Tetragonal Nb8Pt from first principles

The starting structure is a guess, made by putting other elements into a known structure and scaling its cell.

Method
Our DFT code relaxed the cell in r2SCAN, with our DFT code's soft PAW datasets, plane waves to 500 eV, Gaussian smearing of 0.1 eV. That geometry also served for the hybrid HSE06 (our DFT code). A copy was also relaxed with PBEsol (our DFT code) and the machine-learned potential SevenNet-l3i5.

Computing times, on virtual CPUs of a shared AMD EPYC server
Method | k-points | One run
r2SCAN (our DFT code) | 10×10×10 | 1.7 min on 1 CPU
r2SCAN (VASP) | 10×10×10 | not given
PBEsol (our DFT code) | 10×10×10 | 56 s on 1 CPU
HSE06 (our DFT code) | 10×10×10 | 69 s on 16 CPUs
HSEsol (our DFT code) | 10×10×10 | 62 s on 16 CPUs
SevenNet-l3i5 | n/a | under 1 s on 1 CPU
One run is the wall time to compute the 9-atom cell from scratch, at fixed geometry with those k-points, plus any analysis of its bands, orbitals and charges, which differs between methods.

HSE06 tends to make a metal's bands too wide and its moments too large, so a GGA is often nearer to measurement. The density of states is a broadened average over interpolated bands, and can be 20% or more from the value at the Fermi level itself.

Properties
Property | Method and value
Formation energy (eV/atom) | r2SCAN gives −0.213, PBEsol gives −0.192, SevenNet-l3i5 gives −0.146
Volume per atom (Å³) | r2SCAN gives 17.65, PBEsol gives 17.21, SevenNet-l3i5 gives 18.14
Bulk modulus (GPa) | PBEsol gives 201, SevenNet-l3i5 gives 187
Density of states at E_F (states/eV per atom) | r2SCAN gives 0.78, HSE06 gives 0.64, PBEsol gives 0.81
Shear modulus (GPa) | PBEsol gives 61, SevenNet-l3i5 gives 17
Debye temperature from elasticity (K) | PBEsol gives 319, SevenNet-l3i5 gives 173
Highest phonon at Γ (cm⁻¹) | PBEsol gives 239, SevenNet-l3i5 gives 187

It has no band gap in r2SCAN, and the states at the Fermi level are mainly Nb d. It has none in HSE06 or HSEsol either.

Stability
At 0 K, PBEsol finds no imaginary vibration at the zone centre.

Structure
data_Nb8Pt
_symmetry_space_group_name_H-M 'I4/mmm'
_symmetry_Int_Tables_number 139
_cell_length_a 9.724
_cell_length_b 9.724
_cell_length_c 3.36
_cell_angle_alpha 90
_cell_angle_beta 90
_cell_angle_gamma 90
loop_
_atom_site_label
_atom_site_fract_x
_atom_site_fract_y
_atom_site_fract_z
Nb1 0.3338 0.3338 0
Nb2 0 0.3307 0
Pt1 0 0 0